Relaxed structures: Fm-3m SrO(100) on P-3m1 Hf2N2S(0001)

5 cells of SrO(100) on 6 of Hf2N2S(0001), with [011] along [11-20]; the film is strained by +1.9% and −1.9% in the plane and +0.2% along its normal. The learned potential PET-MAD placed the film on the substrate, for up to three pairs of terminations. DFT then relaxed up to 6 Å on each side of the interface, with the rest of the substrate held and the rest of the film rigid, and the same atoms of each slab alone.

The interface (48 Hf, 48 N, 35 O, 24 S and 35 Sr atoms), relaxed in r2SCAN+rVV10:
190
Lattice="3.5708 0 0 0 18.5545 0 0 0 56" pbc="T T F"
N 3.57 2.063 6.904
N 1.785 5.155 6.904
N 3.57 8.248 6.904
N 1.785 11.34 6.904
N 3.57 14.433 6.904
N 1.785 17.525 6.904
Hf 1.785 1.032 7.437
Hf 3.57 4.124 7.437
Hf 1.785 7.217 7.437
Hf 3.57 10.309 7.437
Hf 1.785 13.401 7.437
Hf 3.57 16.494 7.437
S 0.001 0.003 9.332
S 1.787 3.095 9.332
S 0.001 6.188 9.332
S 1.787 9.28 9.332
S 0.001 12.372 9.332
S 1.787 15.465 9.332
Hf 3.57 2.062 11.217
Hf 1.784 5.154 11.217
Hf 3.57 8.246 11.217
Hf 1.784 11.339 11.217
Hf 3.57 14.431 11.217
Hf 1.784 17.524 11.217
N 1.785 1.031 11.667
N 0 4.123 11.667
N 1.785 7.216 11.667
N 0 10.308 11.667
N 1.785 13.4 11.667
N 0 16.493 11.667
N 0 2.062 13.387
N 1.785 5.154 13.387
N 0 8.246 13.387
N 1.785 11.339 13.387
N 0 14.431 13.387
N 1.785 17.524 13.387
Hf 1.785 1.031 13.832
Hf 0 4.123 13.832
Hf 1.785 7.216 13.832
Hf 0 10.308 13.832
Hf 1.785 13.4 13.832
Hf 0 16.493 13.832
S 0 0 15.724
S 1.785 3.092 15.724
S 0 6.185 15.724
S 1.785 9.277 15.724
S 0 12.37 15.724
S 1.785 15.462 15.724
Hf 0 2.062 17.616
Hf 1.785 5.154 17.616
Hf 0 8.246 17.616
Hf 1.785 11.339 17.616
Hf 0 14.431 17.616
Hf 1.785 17.524 17.616
N 1.785 1.031 18.061
N 0 4.123 18.061
N 1.785 7.216 18.061
N 0 10.308 18.061
N 1.785 13.4 18.061
N 0 16.493 18.061
N 0 2.062 19.78
N 1.785 5.154 19.78
N 0 8.246 19.78
N 1.785 11.339 19.78
N 0 14.431 19.78
N 1.785 17.524 19.78
Hf 1.785 1.031 20.225
Hf 0 4.123 20.225
Hf 1.785 7.216 20.225
Hf 0 10.308 20.225
Hf 1.785 13.4 20.225
Hf 0 16.493 20.225
S 0 0 22.117
S 1.785 3.092 22.117
S 0 6.185 22.117
S 1.785 9.277 22.117
S 0 12.37 22.117
S 1.785 15.462 22.117
Hf 0 2.062 24.009
Hf 1.785 5.154 24.009
Hf 0 8.246 24.009
Hf 1.785 11.339 24.009
Hf 0 14.431 24.009
Hf 1.785 17.524 24.009
N 1.785 1.031 24.454
N 0 4.123 24.454
N 1.785 7.216 24.454
N 0 10.308 24.454
N 1.785 13.4 24.454
N 0 16.493 24.454
N 0 14.437 26.149
N 0 2.055 26.177
N 1.785 5.159 26.192
N 0 8.235 26.192
N 1.785 11.332 26.179
N 1.786 17.534 26.166
Hf 1.786 1.059 26.627
Hf 1.786 7.2 26.639
Hf 0 10.278 26.639
Hf 1.786 13.399 26.559
Hf 0 16.512 26.582
Hf 0 4.115 26.684
S 0 12.434 28.444
S 1.786 15.406 28.438
S 0.001 18.487 28.495
S 1.784 3.079 28.558
S 0 6.158 28.56
S 1.784 9.329 28.584
Hf 1.785 11.428 30.17
Hf 0.002 14.421 30.232
Hf 1.787 17.445 30.186
Hf 1.792 5.151 30.31
N 1.787 13.474 30.919
N 0 16.416 30.855
N 3.57 10.638 31.019
N 1.791 0.765 31.085
Hf 0.006 1.926 31.094
N 3.57 4.126 31.09
N 1.792 7.184 31.13
Hf 0.006 8.396 31.08
O 0.009 8.707 33.046
O 0.008 1.864 33.111
Sr 1.807 11.277 33.44
Sr 1.8 14.788 33.54
Sr 1.797 3.764 33.571
Sr 1.804 18.325 33.597
Sr 1.795 7.09 33.727
O 0.018 12.909 33.839
O 0.019 16.653 33.916
O 0.011 5.396 34.002
O 1.802 10.925 36.103
O 1.8 3.536 36.236
Sr 0.017 12.901 36.223
O 1.801 18.544 36.204
Sr 0.015 1.742 36.263
Sr 0.014 5.418 36.332
O 1.8 7.355 36.291
Sr 0.015 9.161 36.251
O 1.802 14.723 36.282
Sr 0.016 16.558 36.268
O 0.016 1.737 38.825
Sr 1.801 3.593 38.825
O 0.016 5.448 38.825
Sr 1.801 7.304 38.825
O 0.016 9.159 38.825
Sr 1.801 11.015 38.825
O 0.016 12.87 38.825
Sr 1.801 14.726 38.825
O 0.016 16.581 38.825
Sr 1.801 18.436 38.825
Sr 0.016 1.737 41.404
O 1.801 3.593 41.404
Sr 0.016 5.448 41.404
O 1.801 7.304 41.404
Sr 0.016 9.159 41.404
O 1.801 11.015 41.404
Sr 0.016 12.87 41.404
O 1.801 14.726 41.404
Sr 0.016 16.581 41.404
O 1.801 18.436 41.404
O 0.016 1.737 43.983
Sr 1.801 3.593 43.983
O 0.016 5.448 43.983
Sr 1.801 7.304 43.983
O 0.016 9.159 43.983
Sr 1.801 11.015 43.983
O 0.016 12.87 43.983
Sr 1.801 14.726 43.983
O 0.016 16.581 43.983
Sr 1.801 18.436 43.983
Sr 0.017 1.739 46.562
O 1.799 3.593 46.561
Sr 0.017 5.45 46.562
O 1.799 7.304 46.561
Sr 0.017 9.161 46.562
O 1.799 11.015 46.561
Sr 0.017 12.872 46.562
O 1.799 14.726 46.561
Sr 0.017 16.582 46.562
O 1.799 18.437 46.561
O 0.014 1.733 49.04
O 0.014 5.444 49.04
O 0.014 9.154 49.04
O 0.014 12.865 49.04
O 0.014 16.576 49.04
Sr 1.8 3.593 49.111
Sr 1.8 7.304 49.111
Sr 1.8 11.014 49.111
Sr 1.8 14.725 49.111
Sr 1.8 18.436 49.111

The strained slab of Fm-3m SrO(100) alone (35 O and 35 Sr atoms), relaxed in r2SCAN+rVV10:
70
Lattice="3.5708 0 0 0 18.5545 0 0 0 28.8" pbc="T T F"
Sr 1.805 3.579 6.709
Sr 1.805 7.29 6.709
Sr 1.805 11.001 6.709
Sr 1.805 14.712 6.709
Sr 1.805 18.422 6.709
O 0.019 1.722 6.767
O 0.019 5.433 6.767
O 0.019 9.143 6.767
O 0.019 12.854 6.767
O 0.019 16.565 6.767
O 1.805 3.579 9.227
O 1.805 7.29 9.227
O 1.805 11.001 9.227
O 1.805 14.712 9.227
O 1.805 18.422 9.227
Sr 0.02 1.723 9.252
Sr 0.02 5.434 9.252
Sr 0.02 9.145 9.252
Sr 0.02 12.856 9.252
Sr 0.02 16.567 9.252
O 0.02 1.724 11.821
Sr 1.806 3.579 11.821
O 0.02 5.435 11.821
Sr 1.806 7.29 11.821
O 0.02 9.146 11.821
Sr 1.806 11.001 11.821
O 0.02 12.856 11.821
Sr 1.806 14.712 11.821
O 0.02 16.567 11.821
Sr 1.806 18.423 11.821
Sr 0.02 1.724 14.4
O 1.806 3.579 14.4
Sr 0.02 5.435 14.4
O 1.806 7.29 14.4
Sr 0.02 9.146 14.4
O 1.806 11.001 14.4
Sr 0.02 12.856 14.4
O 1.806 14.712 14.4
Sr 0.02 16.567 14.4
O 1.806 18.423 14.4
O 0.02 1.724 16.979
Sr 1.806 3.579 16.979
O 0.02 5.435 16.979
Sr 1.806 7.29 16.979
O 0.02 9.146 16.979
Sr 1.806 11.001 16.979
O 0.02 12.856 16.979
Sr 1.806 14.712 16.979
O 0.02 16.567 16.979
Sr 1.806 18.423 16.979
Sr 0.021 1.725 19.558
O 1.804 3.58 19.558
Sr 0.021 5.436 19.558
O 1.804 7.291 19.558
Sr 0.021 9.147 19.558
O 1.804 11.002 19.558
Sr 0.021 12.858 19.558
O 1.804 14.712 19.558
Sr 0.021 16.569 19.558
O 1.804 18.423 19.558
O 0.018 1.719 22.036
O 0.018 5.43 22.036
O 0.018 9.141 22.036
O 0.018 12.852 22.036
O 0.018 16.562 22.036
Sr 1.805 3.579 22.107
Sr 1.805 7.29 22.107
Sr 1.805 11.001 22.107
Sr 1.805 14.712 22.107
Sr 1.805 18.423 22.107
